Relaxed crystal structures

BiPdTe (P213), relaxed in r2SCAN+rVV10:
{"group": "P2_13", "cell": {"a": 6.696}, "sites": [["Bi", "4a", 0.1192, 0.1192, 0.1192], ["Pd", "4a", 0.7539, 0.7539, 0.7539], ["Te", "4a", 0.3761, 0.3761, 0.3761]]}

BiGeTe3 (P-31m), relaxed in r2SCANh:
{"group": "P-31m", "cell": {"a": 7.384, "c": 7.556}, "sites": [["Bi", "2c", "1/3", "2/3", 0], ["Ge", "2e", 0, 0, 0.1592], ["Te", "6k", 0.333, 0, 0.2648]]}

Pb2Bi2Te5 (P-3m1), relaxed in r2SCAN+rVV10:
{"group": "P-3m1", "cell": {"a": 4.48, "c": 18.011}, "sites": [["Pb", "2d", "1/3", "2/3", 0.1078], ["Bi", "2c", 0, 0, 0.3267], ["Te", "1a", 0, 0, 0], ["Te", "2d", "1/3", "2/3", 0.4189], ["Te", "2d", "1/3", "2/3", 0.7852]]}
